Relaxed structures: amorphous SiO2/HfO2 with an oxide layer of 75% Li and 25% Mg

Each slab has the added oxide between SiO2 below and HfO2 above. Learned potentials melted, quenched and relaxed it. DFT then relaxed only its middle, for up to 12 steps.

A slab (Hf24Li6Mg2O101Si24), relaxed in r2SCAN:
157
Lattice="10.5 0 0 0 10.5 0 0 0 27" pbc="T T F"
O 7.79 6.24 5.035
O 10.41 6.859 5.025
O 4.939 6.402 5.086
O 6.233 4.165 5.26
O 9.533 4.225 5.365
O 2.525 7.428 5.41
O 0.733 9.463 5.396
O 2.498 0.951 5.575
Si 6.339 5.727 5.59
Si 9.263 5.832 5.617
O 10.414 1.648 5.681
O 7.831 2.153 5.656
Si 0.988 7.881 5.745
O 5.089 1.95 5.819
Si 1.001 0.464 6.023
Si 6.422 2.822 6.127
Si 9.294 2.764 6.091
Si 3.802 6.824 6.202
Si 3.625 1.691 6.486
O 2.949 3.075 6.973
O 3.467 5.588 7.235
O 6.349 5.993 7.196
O 9.305 6.053 7.242
O 4.55 7.909 7.167
O 0.857 7.606 7.347
O 0.977 0.293 7.628
O 1.061 4.887 7.584
O 3.947 0.714 7.72
O 9.174 3.035 7.714
O 6.599 3.22 7.714
O 7.126 8.416 7.671
Si 2.572 4.368 7.847
Si 5.906 7.375 7.902
Si 0.24 6.236 7.977
O 9.079 9.995 8.36
O 6.504 0.295 8.465
Si 7.905 3.385 8.691
Si 7.565 9.588 8.69
Si 0.064 10.479 8.903
Si 4.993 0.646 8.974
O 3.078 4.103 9.354
O 8.054 4.801 9.356
O 5.543 7.392 9.48
O 10.366 6.387 9.57
O 4.872 2.112 9.697
O 0.718 9.312 9.81
O 0.11 1.305 9.876
O 7.792 2.317 9.912
O 4.7 9.913 10.012
O 5.585 4.748 10.096
Si 4.412 3.599 10.151
O 7.25 9.191 10.263
Si 5.662 8.663 10.505
Si 7.091 5.103 10.626
O 7.819 6.513 10.974
Si 9.51 6.504 11.002
Si 0.551 9.058 11.403
Si 0.126 1.444 11.502
Si 7.812 2.424 11.544
O 9.876 7.979 11.614
O 3.978 3.504 11.689
O 7.281 3.98 11.848
O 9.424 2.454 11.935
O 5.434 8.247 12.004
O 2.005 8.735 12.039
O 9.887 5.425 12.093
O 10.404 10.431 12.065
O 1.379 2.156 12.249
Li 7.742 9.879 12.221
O 7.079 1.265 12.318
Mg 0.549 4.079 12.647
Si 3.627 4.539 12.881
O 2.174 5.185 12.865
O 4.799 5.59 13.181
Li 6.571 4.852 13.416
O 2.903 0.188 13.636
Li 5.902 0.459 13.567
Si 2.416 9.138 13.591
O 7.27 6.45 13.859
Hf 5.702 7.472 13.871
O 6.916 9.329 13.928
Hf 2.104 1.944 14.236
O 3.594 3.424 14.162
Li 9.043 6.404 14.159
Li 2.219 6.607 14.164
O 3.584 8.201 14.245
O 0.968 8.795 14.324
O 0.567 3.27 14.469
O 1.465 0.715 15.751
O 9.511 5.375 15.793
O 5.358 5.741 15.79
Hf 7.406 9.557 15.794
O 5.692 0.339 15.859
O 9.139 0.256 15.909
Hf 3.9 4.418 16.05
O 2.122 5.721 15.954
O 8.874 8.112 16.076
Hf 0.607 4.225 16.238
O 5.945 8.184 16.172
Hf 0.307 9.321 16.153
O 2.424 2.998 16.419
Mg 4.114 9.309 16.403
O 5.173 3.088 16.631
O 2.212 8.798 16.579
Li 6.894 4.134 16.697
O 7.544 2.509 17.304
O 0.118 2.616 17.398
Hf 9.232 6.537 17.37
Hf 5.761 1.429 17.49
Hf 5.523 6.688 17.529
Hf 9.058 1.345 17.59
Hf 1.917 1.414 17.556
Hf 2.167 7.075 17.64
O 0.279 7.824 17.619
O 3.811 0.529 17.846
O 3.883 5.317 17.93
O 7.371 5.758 17.888
O 3.993 7.866 17.872
O 7.368 10.483 17.921
O 0.358 0.075 17.974
O 0.393 5.355 17.983
O 2.115 3.588 19.56
O 5.612 3.586 19.56
O 9.113 3.587 19.561
O 2.111 8.837 19.561
O 5.614 8.837 19.563
O 9.113 8.837 19.563
O 2.115 0.862 19.756
O 5.616 0.862 19.755
O 9.113 0.861 19.76
O 2.117 6.112 19.753
O 5.613 6.112 19.756
O 9.114 6.11 19.759
Hf 0.365 4.998 20.044
Hf 3.864 4.998 20.045
Hf 7.363 4.999 20.044
Hf 0.364 10.248 20.047
Hf 3.864 10.249 20.045
Hf 7.364 10.248 20.049
Hf 2.115 2.334 21.143
Hf 5.615 2.333 21.143
Hf 9.114 2.333 21.145
Hf 2.116 7.582 21.143
Hf 5.613 7.583 21.145
Hf 9.115 7.583 21.145
O 0.365 3.624 21.514
O 3.864 3.626 21.516
O 7.36 3.625 21.515
O 0.364 8.873 21.518
O 3.86 8.876 21.515
O 7.363 8.875 21.52
O 0.365 1.185 21.57
O 3.865 1.186 21.569
O 7.363 1.186 21.574
O 0.367 6.433 21.569
O 3.865 6.435 21.572
O 7.362 6.436 21.569

A slab (Hf24Li6Mg2O101Si24), relaxed in r2SCAN:
157
Lattice="10.5 0 0 0 10.5 0 0 0 27" pbc="T T F"
O 7.074 5.351 5.043
O 8.519 3.264 5.114
O 4.987 6.878 5.202
O 9.658 9.838 5.234
O 0.181 1.954 5.382
O 0.359 4.674 5.394
O 10.15 7.222 5.405
O 5.812 2.971 5.481
O 3.707 4.437 5.517
O 2.232 6.563 5.472
O 7.643 7.976 5.483
Si 7.146 3.866 5.711
Si 6.57 6.749 5.693
Si 9.993 3.36 5.805
Si 3.713 6.039 5.865
Si 9.18 8.419 5.91
Si 0.029 0.477 6.033
Si 0.732 6.16 5.974
O 3.584 1.677 6.126
Si 4.358 3.107 6.215
O 1.559 10.446 6.242
Si 2.772 0.63 7.084
O 7.267 3.893 7.336
O 6.54 6.491 7.281
O 9.819 3.483 7.416
O 9.779 0.637 7.478
O 3.912 6.239 7.469
O 9.44 8.628 7.529
O 0.684 6.24 7.604
O 3.672 9.899 7.686
O 4.418 3.445 7.785
O 2.139 1.494 8.312
Si 8.556 4.02 8.291
Si 5.299 6.483 8.293
O 8.817 5.601 8.614
Si 9.726 9.904 8.554
O 5.283 8.017 8.902
Si 10.277 6.225 9.002
Si 3.952 9.039 9.077
O 5.476 5.234 9.332
Si 4.459 3.878 9.354
Li 1.474 3.878 9.47
O 0.558 10.169 9.452
O 8.489 10.073 9.597
Si 1.38 1.068 9.675
O 8.534 3.226 9.716
O 2.799 8.148 9.671
O 3.108 4.474 9.904
O 9.797 7.53 9.946
Li 6.463 9.418 9.867
O 0.725 5.441 9.983
O 4.721 10.228 9.952
O 0.437 2.326 10.096
O 4.767 2.44 10.101
Mg 2.501 6.291 10.355
O 2.541 0.895 10.739
Si 4.193 1.067 10.799
Si 9.548 2.745 10.91
Si 8.688 10.303 11.231
O 9.078 1.314 11.544
Si 9.547 7.598 11.566
O 7.204 9.788 11.677
O 9.799 9.23 11.839
O 9.898 3.864 12.003
O 8.031 7.379 12.136
O 3.248 6.613 12.178
O 4.503 0.854 12.31
O 5.583 5.12 12.34
O 10.435 6.525 12.376
O 5.623 7.832 12.62
O 6.694 2.66 12.699
Li 1.39 9.444 12.715
Si 4.763 6.448 12.788
Si 7.049 8.568 12.815
Li 7.391 5.414 12.982
Si 10.153 5.031 13.158
Si 5.686 3.663 13.344
O 1.689 0.333 13.778
Li 6.34 1.077 13.799
O 4.194 3.185 13.782
O 1.056 4.917 13.953
O 8.831 5.093 14.041
Hf 3.517 1.219 14.086
Hf 2.26 6.55 14.105
O 7.562 9.255 14.144
O 4.341 6.292 14.336
O 1.511 8.296 14.288
O 4.882 0.151 14.737
O 6.332 4.411 14.671
Hf 1.093 10.01 15.585
O 7.018 1.347 15.741
O 10.029 0.846 15.85
Hf 8.198 10.224 15.883
O 2.653 0.805 16.032
O 2.696 6.145 16.032
O 6.566 6.53 15.974
Hf 4.862 5.054 16.102
Hf 8.082 5.087 16.076
O 9.725 8.843 16.121
O 10.014 5.931 16.204
Li 4.941 10.269 16.529
O 3.7 3.552 16.56
Mg 1.192 4.962 16.596
O 8.733 3.409 16.958
O 6.363 4.139 17.149
O 1.503 8.66 17.127
O 7.164 9.265 17.176
O 1.164 3.238 17.306
O 4.548 8.602 17.292
Hf 10.092 2.027 17.549
Hf 6.684 2.207 17.485
Hf 10.106 7.411 17.494
Hf 2.885 2.05 17.565
Hf 2.988 7.47 17.632
Hf 6.317 7.596 17.608
O 4.851 1.255 17.951
O 4.684 6.117 17.971
O 8.236 6.462 17.973
O 1.204 0.847 18.144
O 8.299 0.991 18.057
O 1.234 6.246 18.142
O 2.998 2.172 19.706
O 6.503 2.169 19.706
O 10 2.172 19.709
O 2.997 7.423 19.708
O 6.502 7.42 19.703
O 10.003 7.421 19.703
O 3.001 4.894 19.902
O 6.501 4.892 19.896
O 10.002 4.892 19.905
O 3 10.145 19.905
O 6.502 10.141 19.899
O 10 10.144 19.9
Hf 1.249 0.759 20.192
Hf 4.752 0.757 20.188
Hf 8.251 0.759 20.19
Hf 1.252 6.009 20.191
Hf 4.751 6.008 20.187
Hf 8.252 6.007 20.186
Hf 3.001 3.421 21.292
Hf 6.501 3.422 21.289
Hf 10 3.421 21.295
Hf 3 8.671 21.293
Hf 6.502 8.67 21.289
Hf 10 8.67 21.289
O 1.251 2.127 21.666
O 4.75 2.125 21.66
O 8.251 2.126 21.665
O 1.251 4.569 21.719
O 4.752 4.567 21.714
O 8.247 4.569 21.716
O 1.249 7.376 21.666
O 4.753 7.374 21.661
O 8.252 7.376 21.659
O 1.248 9.819 21.717
O 4.752 9.816 21.715
O 8.25 9.818 21.716

A slab (Hf24Li6Mg2O101Si24), relaxed in r2SCAN:
157
Lattice="10.5 0 0 0 10.5 0 0 0 28" pbc="T T F"
O 1.726 0.815 5.442
O 8.563 4.352 5.496
O 4.494 1.259 5.641
O 8.873 7.211 5.575
O 9.904 9.843 5.563
O 7.326 1.817 5.766
O 9.898 2.016 5.8
O 2.766 3.223 5.823
O 5.592 3.574 6.047
Si 0.227 0.651 6.104
Si 2.967 1.622 6.135
O 6.58 5.995 6.105
Si 8.563 2.838 6.182
Si 8.208 5.837 6.152
Si 5.797 2.002 6.309
O 1.761 5.754 6.328
Si 9.53 8.482 6.391
Si 2.728 4.519 6.777
Si 5.654 4.928 6.913
O 0.451 7.987 6.945
O 4.114 5.325 7.038
Si 1.43 6.865 7.479
O 8.553 8.902 7.604
O 0.432 0.506 7.72
O 2.876 1.287 7.729
O 8.64 5.703 7.723
O 8.455 3.114 7.795
O 5.712 1.647 7.88
O 2.737 7.598 8.109
O 2.188 3.916 8.192
O 6.353 4.644 8.359
Si 7.969 4.474 8.569
Si 1.719 0.686 8.704
O 0.811 6.047 8.731
O 6.681 10.021 9.022
Si 8.082 9.222 9.102
Si 6.063 1.026 9.307
Si 1.486 4.738 9.412
O 2.34 9.845 9.384
Si 3.082 8.378 9.499
O 9.145 10.291 9.699
O 7.352 1.826 9.933
O 4.612 8.399 9.86
O 1.548 1.526 10.108
O 0.39 3.768 10.066
O 8.283 4.445 10.107
O 7.901 8.047 10.191
O 4.918 0.905 10.391
Li 5.539 6.968 10.526
O 2.529 5.094 10.582
Si 8.459 0.896 10.665
O 2.318 7.667 10.788
Li 3.221 0.774 10.861
Li 5.581 9.628 10.851
Si 0.546 2.48 11.023
O 9.639 1.764 11.236
Si 2.889 6.324 11.61
O 9.12 6.346 11.581
Si 8.463 4.88 11.659
Si 8.521 7.823 11.732
O 7.622 0.065 11.778
O 4.455 6.234 11.866
Li 0.754 7.79 12.052
Li 5.792 3.172 12.368
O 9.659 4.133 12.396
O 7.066 4.683 12.405
O 9.661 8.689 12.388
O 1.118 2.633 12.537
O 7.128 7.664 12.609
O 1.938 6.408 12.915
Si 7.26 0.439 13.337
Mg 5.662 5.76 13.32
O 6.699 1.927 13.381
Si 0.032 3.438 13.56
O 6.11 9.819 13.655
O 5.187 3.953 14.08
Si 6.648 8.322 14.05
O 8.511 0.203 14.287
Li 9.502 9.104 14.307
O 9.415 2.623 14.379
O 5.351 7.43 14.41
O 0.851 4.414 14.51
Hf 7.332 3.277 14.838
Hf 1.866 6.049 14.941
O 2.583 7.995 15.185
O 7.758 8.286 15.194
O 7.766 5.14 15.264
Si 4.365 3.909 15.493
O 3.572 5.342 15.559
O 0.172 9.834 15.737
O 3.33 2.715 15.787
Hf 9.395 1.01 15.971
Hf 4.415 8.199 16.131
O 7.85 2.279 16.372
O 5.69 3.784 16.496
O 0.714 6.695 16.504
O 5.619 9.646 16.688
O 0.398 2.217 16.752
Hf 1.408 8.727 16.762
O 2.827 10.127 16.799
O 5.866 6.835 16.992
Hf 2.451 1.508 17.164
Hf 7.525 5.52 17.175
Hf 7.448 8.831 17.259
O 8.583 10.359 17.367
O 8.605 7.153 17.688
O 3.449 7.628 17.762
O 9.19 4.663 17.999
O 4.076 1.587 18.246
Hf 10.413 6.521 18.422
Hf 5.338 3.098 18.511
Hf 0.069 3.261 18.517
O 3.917 4.644 18.522
Mg 5.362 10.49 18.614
Hf 4.707 6.362 18.651
O 0.864 8.268 18.663
O 1.426 1.757 18.931
O 1.117 4.896 18.868
O 6.488 4.981 18.883
O 6.537 1.593 19
O 6.457 8.625 18.978
O 0.011 3.226 20.585
O 5.26 3.226 20.591
O 0.009 6.727 20.586
O 5.258 6.729 20.591
O 0.008 10.226 20.586
O 5.257 10.227 20.592
O 2.539 3.227 20.785
O 7.787 3.228 20.788
O 2.537 6.726 20.785
O 7.785 6.73 20.789
O 2.536 10.227 20.786
O 7.785 10.228 20.789
Hf 1.425 1.477 21.069
Hf 6.674 1.478 21.077
Hf 1.426 4.975 21.07
Hf 6.676 4.978 21.075
Hf 1.424 8.476 21.07
Hf 6.672 8.478 21.078
Hf 4.011 3.226 22.175
Hf 9.263 3.227 22.173
Hf 4.009 6.725 22.175
Hf 9.261 6.727 22.173
Hf 4.008 10.226 22.176
Hf 9.261 10.227 22.173
O 0.056 1.478 22.541
O 5.305 1.476 22.548
O 0.057 4.975 22.54
O 5.306 4.976 22.545
O 0.056 8.477 22.543
O 2.864 1.478 22.598
O 8.116 1.478 22.601
O 2.865 4.977 22.599
O 8.117 4.979 22.6
O 2.863 8.477 22.597
O 5.304 8.477 22.55
O 8.117 8.479 22.602

A slab (Hf24Li6Mg2O101Si24), relaxed in r2SCAN:
157
Lattice="10.5 0 0 0 10.5 0 0 0 27" pbc="T T F"
O 9.453 1.031 5.082
O 2.692 1.472 5.095
O 0.976 9.902 5.074
O 3.265 4.152 5.317
O 4.354 6.725 5.34
O 9.105 8.671 5.281
O 3.424 9.337 5.267
O 8.498 3.562 5.464
Si 9.963 10.041 5.594
O 0.69 3.065 5.713
Si 2.359 10.477 5.689
Si 2.338 2.895 5.845
O 5.934 4.643 5.752
O 8.193 6.123 5.808
Si 9.647 2.476 5.877
Si 4.397 5.188 5.955
Si 4.208 8.184 6.087
Si 7.524 4.675 6.192
Si 8.807 7.499 6.414
O 5.645 8.907 6.366
O 9.979 10.101 7.216
O 2.252 0.192 7.321
O 10.143 7.243 7.277
O 9.347 2.107 7.44
O 2.799 2.696 7.401
O 3.351 7.867 7.44
O 3.961 5.355 7.524
O 7.769 8.031 7.521
O 7.481 0.161 7.568
Si 6.704 9.219 7.551
O 7.533 4.379 7.778
Si 9.003 0.622 7.997
Si 2.952 1.328 8.266
Si 3.072 6.487 8.276
O 1.5 6.109 8.409
O 4.458 0.77 8.53
Si 10.449 6.35 8.591
O 6.625 1.989 8.939
O 10.009 4.799 8.861
Si 7.052 3.547 9.102
O 6.091 9.532 9.069
Si 5.792 0.677 9.451
O 9.555 0.66 9.52
O 1.854 1.349 9.462
O 5.806 4.371 9.675
O 3.475 6.874 9.825
O 9.889 7.213 9.829
O 8.273 3.472 10.15
Si 0.427 1.21 10.228
Si 9.745 4.064 10.298
O 0.192 2.772 10.723
Li 5.919 8.457 10.651
O 6.18 6.712 10.995
O 2.841 9.18 11.002
O 5.801 0.711 11.056
Si 5.708 5.192 11.075
Si 2.816 7.549 11.166
Si 10.218 6.798 11.387
O 1.325 7.002 11.449
O 0.642 0.178 11.474
O 9.968 5.161 11.47
O 4.239 4.824 11.679
Si 2.206 10.333 12.034
O 2.903 1.244 12.099
O 6.784 4.51 12.107
O 6.872 9.128 12.203
Li 1.661 2.629 12.297
O 9.302 7.606 12.392
Si 6.502 0.156 12.49
Mg 7.342 7.296 12.522
O 3.586 7.175 12.571
Li 9.271 9.615 12.682
O 7.931 0.945 12.782
Li 4.271 1.772 13.197
Hf 3.612 5.034 13.527
O 2.098 9.573 13.457
O 5.472 0.406 13.696
Si 6.664 4.614 13.721
O 2.445 3.443 13.825
O 5.208 3.929 14.106
O 6.626 6.234 14.052
O 10.479 3.002 14.338
O 7.881 3.735 14.273
Hf 8.681 1.828 14.407
O 1.459 6.699 14.387
Hf 2.955 8.027 14.362
O 9.953 0.291 14.725
Si 1.4 3.174 15.084
Li 9.429 4.358 15.09
O 4.017 6.2 15.077
O 4.469 8.661 15.599
Mg 5.795 10.261 15.601
O 7.271 1.222 15.719
O 1.762 1.766 15.901
O 7.007 8.576 15.91
Li 5.691 3.381 16.048
O 1.599 4.566 15.973
Hf 5.787 6.913 16.053
O 1.944 8.612 16.124
Hf 0.594 6.699 16.172
O 6.461 5.046 16.332
O 9.409 5.73 16.318
Hf 0.46 10.178 16.288
O 9.949 8.373 16.491
O 9.046 3.098 16.703
O 4.102 3.337 16.981
O 4.321 0.161 17.171
O 9.506 0.105 17.537
Hf 8.017 4.85 17.479
Hf 3.013 4.961 17.535
Hf 8.181 8.744 17.496
Hf 3.433 8.853 17.487
Hf 8.065 1.589 17.556
Hf 3.036 1.724 17.552
O 4.3 6.91 17.565
O 1.618 6.548 17.901
O 7.25 6.896 17.94
O 1.84 10.381 17.962
O 6.909 3.197 18.105
O 6.984 10.287 18.052
O 1.873 3.35 18.159
O 2.962 1.566 19.66
O 8.213 1.566 19.662
O 2.962 5.06 19.658
O 8.211 5.062 19.663
O 2.961 8.565 19.656
O 8.21 8.564 19.661
O 5.684 1.561 19.85
O 0.434 1.569 19.857
O 0.432 5.064 19.854
O 5.684 5.058 19.855
O 0.433 8.565 19.856
O 5.683 8.56 19.852
Hf 1.552 3.317 20.144
Hf 6.802 3.31 20.143
Hf 1.547 6.814 20.14
Hf 6.798 6.81 20.144
Hf 1.548 10.316 20.142
Hf 6.799 10.312 20.143
Hf 4.216 1.56 21.244
Hf 9.465 1.565 21.247
Hf 4.213 5.058 21.244
Hf 9.464 5.063 21.247
Hf 4.211 8.559 21.241
Hf 9.461 8.563 21.246
O 2.921 3.314 21.62
O 8.17 3.314 21.62
O 2.917 6.815 21.611
O 8.166 6.817 21.619
O 2.918 10.311 21.615
O 8.168 10.314 21.618
O 0.113 3.317 21.673
O 5.363 3.307 21.669
O 0.109 6.813 21.669
O 5.358 6.808 21.668
O 0.11 10.316 21.668
O 5.36 10.31 21.665

A slab (Hf24Li6Mg2O101Si24), relaxed in r2SCAN:
157
Lattice="10.5 0 0 0 10.5 0 0 0 28" pbc="T T F"
O 9.097 1.572 5.367
O 8.231 4.339 5.455
O 7.171 6.848 5.457
O 8.261 9.441 5.512
O 0.413 10.182 5.756
Si 9.341 0.075 6.018
O 5.529 4.785 6.127
Si 7.1 5.345 6.137
Si 7.196 8.347 6.144
O 3.192 10.084 6.107
Si 8.939 3.014 6.158
O 5.653 8.899 6.162
O 5.599 0.946 6.341
O 2.897 3.779 6.58
O 10.487 3.394 6.669
Si 4.717 10.113 6.727
Si 1.708 10.411 6.739
O 1.726 1.472 7.178
O 7.702 2.66 7.182
Si 1.526 3.075 7.243
Si 4.393 4.19 7.185
Si 6.295 1.896 7.479
O 9.164 0.213 7.635
O 7.541 5.536 7.696
O 7.702 8.119 7.674
O 5.116 2.912 7.881
O 1.435 9.415 7.996
O 4.487 10.1 8.336
O 4.138 5.215 8.418
Si 7.386 6.855 8.64
O 0.83 7.013 8.601
O 6.744 0.899 8.67
O 1.603 3.578 8.776
Li 0.783 5.308 8.848
Si 8.28 0.438 8.956
O 3.384 7.693 9.038
Si 1.791 8.16 8.96
O 5.848 6.997 9.139
Li 3.59 1 9.19
Si 4.335 6.443 9.387
Li 5.48 9.041 9.357
O 8.954 1.677 9.733
O 8.287 9.59 9.842
O 8.271 6.511 9.944
O 0.792 0.735 10.443
O 1.696 8.72 10.614
Li 0.833 3.833 10.662
O 0.286 5.753 10.88
O 4.194 5.959 10.904
Si 9.918 1.442 10.991
Si 9.338 6.401 11.155
Si 1.659 10.202 11.328
O 3.162 0.37 11.381
Si 8.578 9.303 11.429
O 9.6 8.019 11.535
O 10.153 2.781 11.78
O 9.165 0.267 11.913
O 7.107 8.928 11.929
Mg 1.258 7.074 12.017
O 4.822 2.202 12.465
O 8.836 5.666 12.523
Si 4.341 6.119 12.522
Si 4.064 0.814 12.713
O 5.318 7.368 12.837
O 0.974 10.013 12.775
O 2.851 6.517 13.011
O 5.059 10.069 12.97
O 4.886 4.738 13.136
Si 6.019 8.783 13.129
Mg 8.953 2.944 13.348
O 7.077 3.129 13.482
Si 5.517 3.266 13.566
O 0.486 6.572 13.911
O 9.144 9.279 13.939
O 3.055 1.028 13.952
Si 9.549 5.774 14.037
Si 10.363 10.371 13.994
O 10.026 1.439 14.357
O 6.767 8.805 14.542
O 9.73 4.258 14.618
O 3.262 8.693 14.746
O 8.515 6.761 14.804
Si 8.264 8.349 15.024
O 4.864 2.959 15.056
Hf 2.244 7.081 15.055
O 0.755 9.803 15.228
Li 3.216 4.051 15.335
Hf 2.771 10.415 15.503
O 3.636 5.891 15.712
Hf 10.396 2.705 16.219
O 1.538 3.863 16.478
O 8.869 8.749 16.465
O 1.464 1.015 16.789
O 6.683 0.986 16.759
O 6.607 7.646 16.79
O 1.364 7.852 16.753
O 4.006 0.505 16.989
Hf 5.47 2.514 16.982
O 6.199 4.459 16.989
O 9.504 1.001 17.178
Hf 5.151 6.365 17.167
Li 5.463 9.482 17.24
Hf 0.029 9.76 17.289
O 9.11 3.545 17.363
O 4.113 8.145 17.539
O 3.78 2.855 18.123
O 8.875 6.2 18.258
Hf 7.874 7.878 18.339
Hf 7.81 0.723 18.366
Hf 2.637 1.156 18.428
Hf 2.22 4.384 18.355
Hf 7.757 4.592 18.369
O 3.642 5.811 18.429
Hf 2.473 7.625 18.438
O 1.578 9.663 18.747
O 6.72 2.558 18.812
O 9.195 9.511 18.762
O 6.577 9.652 18.844
O 1.274 2.599 18.909
O 1.188 6.036 18.897
O 6.383 6.214 18.913
O 2.45 0.864 20.514
O 7.702 0.871 20.521
O 2.452 4.367 20.515
O 7.702 4.361 20.521
O 2.451 7.865 20.519
O 7.701 7.866 20.52
O 5.174 0.867 20.71
O 10.423 0.865 20.71
O 5.174 4.365 20.714
O 10.424 4.367 20.712
O 5.175 7.865 20.715
O 10.423 7.866 20.713
Hf 1.038 2.616 20.996
Hf 6.292 2.616 21.006
Hf 1.04 6.117 21.002
Hf 6.288 6.115 21.004
Hf 1.039 9.616 21
Hf 6.289 9.617 21.001
Hf 3.702 0.864 22.099
Hf 8.955 0.865 22.104
Hf 3.702 4.363 22.102
Hf 8.954 4.364 22.105
Hf 3.703 7.864 22.103
Hf 8.954 7.865 22.104
O 2.408 2.616 22.469
O 4.85 2.613 22.528
O 7.659 2.619 22.484
O 10.102 2.614 22.525
O 2.408 6.116 22.477
O 4.85 6.114 22.528
O 7.659 6.117 22.477
O 10.101 6.115 22.528
O 2.408 9.62 22.474
O 4.849 9.615 22.525
O 7.659 9.619 22.474
O 10.101 9.616 22.528

A slab (Hf24Li6Mg2O101Si24), relaxed in r2SCAN:
157
Lattice="10.5 0 0 0 10.5 0 0 0 28" pbc="T T F"
O 8.393 4.509 5.301
O 8.244 7.063 5.291
O 7.973 9.884 5.376
O 0.347 5.81 5.513
O 7.394 2.097 5.644
O 5.726 4.216 5.776
O 3.001 4.612 5.805
Si 9.213 5.822 5.828
O 9.852 1.128 5.98
Si 7.237 3.66 6.08
Si 8.273 8.459 6.133
Si 8.248 0.815 6.152
O 0.649 3.451 6.223
Si 1.443 4.853 6.316
O 4.195 2.248 6.413
Si 4.308 3.884 6.5
O 9.821 8.393 6.569
Si 0.405 1.994 6.86
O 1.873 1.411 7.11
O 1.326 9.439 7.38
Si 3.43 1.327 7.5
O 9.158 5.789 7.455
O 7.431 8.527 7.548
O 3.8 10.243 7.605
O 7.784 0.582 7.706
O 7.485 3.846 7.693
O 1.698 5.361 7.846
Si 0.031 8.687 7.972
O 4.382 4.26 8.104
O 3.086 7.684 8.167
Si 2.68 9.255 8.227
O 10.147 2.132 8.255
Si 8.338 4.94 8.551
Si 7.905 9.722 8.587
Si 1.965 6.646 8.786
O 0.535 7.417 8.843
O 9.495 9.501 8.916
O 3.798 1.893 8.972
O 7.264 5.876 9.301
Si 4.335 3.335 9.437
O 9.155 4.051 9.642
O 2.538 9.805 9.747
Si 9.948 2.627 9.817
O 7.021 9.852 9.919
O 5.737 3.082 10.234
O 2.481 6.364 10.253
O 5.081 7.058 10.393
O 9.158 1.317 10.491
O 3.351 4.009 10.496
Li 7.15 1.569 10.631
Si 6.542 6.353 10.666
O 0.593 2.91 10.923
Si 3.645 7.024 11.187
O 7.503 7.524 11.224
Si 2.178 9.716 11.334
O 0.534 9.833 11.261
Si 7.203 9.098 11.386
Si 9.765 0.275 11.679
O 6.463 5.118 11.701
Si 6.036 3.557 11.83
O 2.954 8.343 11.777
O 8.609 9.664 11.968
Si 3.353 4.477 12.061
O 7.09 2.508 12.306
O 5.97 9.472 12.285
O 3.92 5.965 12.368
O 2.625 0.257 12.451
Si 0.732 3.434 12.534
O 1.823 4.659 12.463
O 4.551 3.462 12.629
Li 4.052 1.395 12.853
O 9.999 1.139 12.988
Li 9.81 8.154 13.041
O 9.869 3.986 13.156
Li 8.665 2.531 13.259
O 1.614 2.472 13.465
O 0.388 9.285 14.086
Hf 1.29 0.623 14.154
O 5.181 0.884 14.236
O 6.316 7.402 14.299
Hf 6.021 9.565 14.331
O 9.02 7.146 14.391
Mg 9.622 5.189 14.671
Si 7.582 6.808 15.111
O 7.787 9.892 15.121
O 7.647 5.172 15.32
O 2.769 1.034 15.498
Li 4.746 7.159 15.471
Hf 9.734 9.293 15.755
Hf 4.618 1.933 15.872
O 0.284 0.548 15.979
O 5.277 8.946 16.115
O 5.238 3.827 16.195
O 0.235 4.974 16.228
O 3.184 7.333 16.45
O 7.67 7.573 16.598
O 0.039 7.78 16.753
O 6.018 0.972 16.893
Hf 7.209 3.939 17.104
Hf 1.588 6.391 17.12
O 8.762 2.769 17.177
Hf 6.859 9.637 17.215
Hf 1.883 0.941 17.451
O 2.476 4.683 17.606
O 3.611 2.181 17.68
O 8.77 9.596 17.694
O 8.374 5.276 17.905
Hf 10.19 4.029 17.981
O 3.272 10.032 18.027
Li 9.491 1.042 18.247
Hf 4.303 4.399 18.163
O 5.136 6.239 18.246
Hf 9.062 7.207 18.196
Hf 3.993 8.11 18.197
O 0.649 10.266 18.442
Mg 4.754 0.792 18.512
O 0.866 2.459 18.509
O 6.005 3.14 18.574
O 0.169 5.953 18.696
O 2.346 7.208 18.895
O 5.817 9.552 18.884
O 7.734 7.188 19.695
O 10.069 8.091 19.886
O 9.637 3.948 20.053
O 4.474 4.486 20.237
O 7.104 1.105 20.346
Hf 0.399 10.016 20.311
O 4.491 1.107 20.397
O 9.811 1.209 20.375
O 7.002 4.552 20.356
O 4.541 7.956 20.361
O 1.719 4.579 20.58
Hf 1.05 6.575 20.563
Hf 5.981 2.833 20.733
Hf 0.649 2.777 20.84
Hf 6.087 6.366 20.763
O 1.791 0.92 20.904
O 1.813 8.524 21.11
Hf 5.888 10.046 21.076
Hf 8.662 7.788 21.434
O 6.687 8.315 21.565
Hf 8.573 4.48 21.758
O 9.966 6.212 21.77
Hf 8.441 1.166 21.911
Hf 3.267 4.582 21.882
O 9.401 9.687 21.873
Hf 3.367 1.302 22.044
Hf 3.507 7.929 22.02
O 7.335 2.919 22.241
O 4.614 2.903 22.273
O 4.692 6.194 22.282
O 7.536 6.154 22.26
O 2.238 6.338 22.324
O 9.81 2.836 22.392
O 2.136 2.912 22.445
O 4.068 9.884 22.468
O 6.825 0.223 22.651
